Relaxed structures: ZnO/Mg0.3125Zn0.6875O on ZnO(0001)

Each layer is strained to the substrate's lattice, and an alloy is one quasirandom cell.

A superlattice of the two layers (Mg7O48Zn41), relaxed in r2SCAN:
96
Lattice="6.456 0 0 -3.228 5.5911 0 0 0 31.2088" pbc="T T T"
O 0.004 1.881 0.636
O 3.234 1.882 0.652
O -1.606 4.68 0.652
O 1.617 4.68 0.654
Zn 1.615 0.954 1.282
Zn 4.851 0.954 1.285
Zn 0.005 3.74 1.282
Zn 3.233 3.748 1.275
O 1.606 0.944 3.258
O 4.835 0.944 3.26
O -0.007 3.738 3.258
O 3.221 3.74 3.256
Zn -0.008 1.875 3.889
Zn 3.22 1.877 3.885
Zn -1.622 4.67 3.886
Zn 1.606 4.67 3.885
O -0.023 1.864 5.866
O 3.205 1.865 5.863
O -1.637 4.66 5.864
O 1.592 4.66 5.863
Zn 1.591 0.932 6.494
Zn 4.818 0.932 6.493
Zn -0.023 3.728 6.493
Zn 3.204 3.727 6.494
O 1.579 0.921 8.474
O 4.806 0.92 8.473
O -0.035 3.716 8.474
O 3.192 3.715 8.474
Zn -0.037 1.851 9.106
Zn 3.193 1.851 9.108
Zn -1.65 4.647 9.104
Zn 1.578 4.648 9.108
O -0.031 1.849 11.087
O 3.199 1.849 11.089
O -1.644 4.646 11.085
O 1.583 4.647 11.089
Zn 1.583 0.917 11.72
Zn 4.813 0.918 11.729
Zn -0.031 3.713 11.719
Zn 3.198 3.713 11.718
O 1.594 0.917 13.699
O 4.823 0.918 13.71
O -0.02 3.713 13.699
O 3.21 3.714 13.697
Zn -0.013 1.853 14.336
Zn 3.204 1.854 14.334
Zn -1.632 4.645 14.333
Zn 1.596 4.638 14.33
O -0.013 1.845 16.317
O 3.237 1.846 16.311
O -1.616 4.646 16.31
O 1.612 4.658 16.308
Zn 1.616 0.926 16.936
Mg 4.838 0.916 16.927
Zn 0.007 3.715 16.936
Zn 3.218 3.711 16.937
O 1.626 0.936 18.916
O 4.881 0.933 18.888
O 0.026 3.71 18.918
O 3.251 3.724 18.918
Zn 3.262 1.846 19.527
Mg 0.021 1.858 19.536
Zn -1.58 4.66 19.534
Zn 1.632 4.668 19.54
O 0.029 1.86 21.494
O 3.261 1.856 21.504
O -1.581 4.659 21.515
O 1.644 4.661 21.517
Zn 1.645 0.936 22.14
Zn 0.032 3.719 22.142
Zn 3.262 3.718 22.13
Zn 4.875 0.937 22.151
O 1.627 0.928 24.108
O 4.883 0.928 24.121
O 0.026 3.727 24.11
O 3.255 3.743 24.102
Mg 0.031 1.877 24.705
Zn 3.25 1.871 24.701
Mg -1.582 4.657 24.692
Mg 1.634 4.651 24.693
O -0.005 1.865 26.666
O 3.248 1.869 26.681
O -1.6 4.668 26.651
O 1.626 4.683 26.652
Zn 1.621 0.944 27.292
Mg 4.848 0.936 27.293
Zn 0.021 3.737 27.293
Zn 3.232 3.742 27.292
O 4.869 0.955 29.249
O 1.615 0.958 29.269
O 0.014 3.731 29.269
O 3.24 3.745 29.268
Mg 0.009 1.879 29.887
Zn 3.247 1.869 29.883
Zn -1.592 4.683 29.879
Zn 1.619 4.687 29.885
